Relaxed structures from a DFT study of cyclo[C(C(CH)(CH2))CCHC(CH2)CHCH] adsorbed on Ru(10-15)

They can include metastable forms and reference structures, such as a clean host or a free molecule. Learned potentials proposed many of the starting structures, and made any amorphous part.

A slab (C10H8Ru100), relaxed in rev-vdW-DF2 with the first 50 atoms held:
118
Lattice="14.2115 0 0 -6.4626 11.9131 0 0 0 22.5" pbc="T T F"
Ru 7.378 0.919 6
Ru 6.086 3.301 6
Ru 4.793 5.684 6
Ru 3.501 8.067 6
Ru 2.208 10.449 6
Ru 0.273 0.148 6.134
Ru -1.02 2.53 6.134
Ru -2.312 4.913 6.134
Ru -3.605 7.296 6.134
Ru -4.897 9.678 6.134
Ru 4.793 1.058 6.804
Ru 3.501 3.441 6.804
Ru 2.208 5.824 6.804
Ru 0.916 8.206 6.804
Ru -0.377 10.589 6.804
Ru 11.899 0.287 6.937
Ru 10.607 2.67 6.937
Ru 9.314 5.053 6.937
Ru 8.022 7.435 6.937
Ru 6.729 9.818 6.937
Ru 2.208 1.198 7.607
Ru 0.916 3.581 7.607
Ru -0.377 5.963 7.607
Ru -1.669 8.346 7.607
Ru -2.962 10.729 7.607
Ru 9.314 0.427 7.741
Ru 8.022 2.81 7.741
Ru 6.729 5.192 7.741
Ru 5.437 7.575 7.741
Ru 4.144 9.957 7.741
Ru -0.377 1.338 8.411
Ru -1.669 3.72 8.411
Ru -2.962 6.103 8.411
Ru -4.254 8.485 8.411
Ru -5.547 10.868 8.411
Ru 6.729 0.567 8.544
Ru 5.437 2.949 8.544
Ru 4.144 5.332 8.544
Ru 2.852 7.714 8.544
Ru 1.559 10.097 8.544
Ru 11.25 1.477 9.214
Ru 9.957 3.86 9.214
Ru 8.665 6.242 9.214
Ru 7.372 8.625 9.214
Ru 6.08 11.008 9.214
Ru 4.144 0.706 9.348
Ru 2.852 3.089 9.348
Ru 1.559 5.471 9.348
Ru 0.267 7.854 9.348
Ru -1.026 10.237 9.348
Ru 8.673 1.622 10.018
Ru 7.378 4.003 10.011
Ru 6.094 6.402 10.027
Ru 4.792 8.759 10.022
Ru 3.515 11.158 10.02
Ru 1.559 0.851 10.119
Ru 0.273 3.238 10.121
Ru -1.021 5.611 10.119
Ru -2.305 7.993 10.109
Ru -3.597 10.379 10.11
Ru 6.072 1.766 10.801
Ru 4.788 4.138 10.802
Ru 3.478 6.503 10.786
Ru 2.182 8.906 10.801
Ru 0.902 11.296 10.794
Ru 10.583 5.74 10.939
Ru 13.176 0.964 10.962
Ru 11.886 3.347 10.958
Ru 9.303 8.12 10.952
Ru 8.017 10.511 10.952
Ru 3.469 1.89 11.631
Ru 0.883 6.648 11.645
Ru -0.404 9.029 11.633
Ru -1.681 11.414 11.641
Ru 9.283 3.518 11.732
Ru 2.176 4.267 11.654
Ru 8.006 5.871 11.727
Ru 10.531 1.122 11.806
Ru 6.699 8.246 11.825
Ru 5.427 10.639 11.756
Ru 0.877 2.044 12.349
Ru -0.411 4.42 12.342
Ru -1.729 6.784 12.336
Ru -2.948 9.174 12.322
Ru -4.239 11.565 12.333
Ru 7.927 1.269 12.472
Ru 6.671 3.628 12.478
Ru 5.379 5.962 12.472
Ru 4.02 8.37 12.526
Ru 2.761 10.758 12.541
Ru 12.525 2.153 13.106
Ru 11.302 4.61 13.093
Ru 10.033 6.987 13.141
Ru 8.831 9.374 13.108
Ru 7.546 11.795 13.13
Ru 5.456 1.433 13.235
Ru 4.174 3.8 13.238
Ru 2.873 6.172 13.234
Ru 1.548 8.521 13.25
Ru 0.248 10.977 13.24
C 5.409 9.216 13.753
C 10.926 1.053 13.895
C 6.498 8.327 14.094
C 5.495 10.627 14.11
C 4.299 11.518 14.135
H 6.243 7.281 14.341
H 10.248 1.667 14.515
C 3.077 10.998 14.695
C 7.704 8.816 14.777
C 6.637 11.089 14.901
H 8.568 6.854 15.016
C 8.844 7.926 14.969
C 7.755 10.214 15.129
H 2.386 11.729 15.131
H 3.136 10.046 15.233
H 12.944 0.02 15.579
H 9.574 8.219 15.729
H -5.674 10.551 15.811

A slab (C10H8Ru100), relaxed in rev-vdW-DF2 with the first 50 atoms held:
118
Lattice="14.2115 0 0 -6.4626 11.9131 0 0 0 22.5" pbc="T T F"
Ru 7.378 0.919 6
Ru 6.086 3.301 6
Ru 4.793 5.684 6
Ru 3.501 8.067 6
Ru 2.208 10.449 6
Ru 0.273 0.148 6.134
Ru -1.02 2.53 6.134
Ru -2.312 4.913 6.134
Ru -3.605 7.296 6.134
Ru -4.897 9.678 6.134
Ru 4.793 1.058 6.804
Ru 3.501 3.441 6.804
Ru 2.208 5.824 6.804
Ru 0.916 8.206 6.804
Ru -0.377 10.589 6.804
Ru 11.899 0.287 6.937
Ru 10.607 2.67 6.937
Ru 9.314 5.053 6.937
Ru 8.022 7.435 6.937
Ru 6.729 9.818 6.937
Ru 2.208 1.198 7.607
Ru 0.916 3.581 7.607
Ru -0.377 5.963 7.607
Ru -1.669 8.346 7.607
Ru -2.962 10.729 7.607
Ru 9.314 0.427 7.741
Ru 8.022 2.81 7.741
Ru 6.729 5.192 7.741
Ru 5.437 7.575 7.741
Ru 4.144 9.957 7.741
Ru -0.377 1.338 8.411
Ru -1.669 3.72 8.411
Ru -2.962 6.103 8.411
Ru -4.254 8.485 8.411
Ru -5.547 10.868 8.411
Ru 6.729 0.567 8.544
Ru 5.437 2.949 8.544
Ru 4.144 5.332 8.544
Ru 2.852 7.714 8.544
Ru 1.559 10.097 8.544
Ru 11.25 1.477 9.214
Ru 9.957 3.86 9.214
Ru 8.665 6.242 9.214
Ru 7.372 8.625 9.214
Ru 6.08 11.008 9.214
Ru 4.144 0.706 9.348
Ru 2.852 3.089 9.348
Ru 1.559 5.471 9.348
Ru 0.267 7.854 9.348
Ru -1.026 10.237 9.348
Ru 8.665 1.619 10.005
Ru 7.367 4.002 10.011
Ru 6.079 6.391 10.043
Ru 4.789 8.757 10.009
Ru 3.491 11.15 10.003
Ru 1.569 0.852 10.123
Ru 0.279 3.232 10.125
Ru -1.009 5.612 10.115
Ru -2.309 7.996 10.113
Ru -3.606 10.38 10.116
Ru 6.072 1.738 10.794
Ru 4.771 4.148 10.792
Ru 3.499 6.513 10.804
Ru 2.187 8.911 10.8
Ru 0.91 11.291 10.798
Ru 11.877 3.362 10.946
Ru 9.308 8.119 10.946
Ru 13.179 0.961 10.963
Ru 10.585 5.747 10.954
Ru 8.011 10.501 10.952
Ru 3.475 1.895 11.649
Ru 2.188 4.281 11.647
Ru -0.401 9.027 11.646
Ru -1.699 11.428 11.643
Ru 10.571 1.117 11.719
Ru 9.322 3.473 11.7
Ru 8.025 5.838 11.745
Ru 0.902 6.648 11.651
Ru 5.404 10.67 11.679
Ru 6.693 8.31 11.779
Ru 0.866 2.016 12.34
Ru -0.445 4.387 12.342
Ru -1.687 6.787 12.327
Ru -2.977 9.184 12.335
Ru -4.276 11.553 12.342
Ru 7.972 1.232 12.469
Ru 6.669 3.605 12.512
Ru 4.051 8.413 12.519
Ru 2.76 10.799 12.471
Ru 5.526 6.099 12.806
Ru 12.574 2.204 13.098
Ru 11.307 4.59 13.116
Ru 10.088 6.954 13.138
Ru 5.468 1.426 13.236
Ru 4.141 3.825 13.245
Ru 2.909 6.179 13.246
Ru 1.573 8.582 13.239
Ru 8.844 9.383 13.184
Ru 0.296 10.965 13.235
Ru 7.349 11.742 13.162
C 7.207 5.295 13.695
C 6.412 7.715 13.834
C 5.762 8.998 13.979
H 7.208 4.247 14.222
C 8.208 6.152 14.325
H 4.662 8.987 14.302
C 7.719 7.511 14.452
C 6.477 10.141 14.604
H 4.86 11.601 14.561
C 9.497 5.707 14.826
C 5.92 11.457 14.791
H 9.612 4.609 14.892
C 8.354 8.566 15.183
C 7.772 9.864 15.187
H 12.738 0.103 15.664
H 9.901 6.215 15.711
H 9.213 8.361 15.824
H 8.212 10.63 15.828
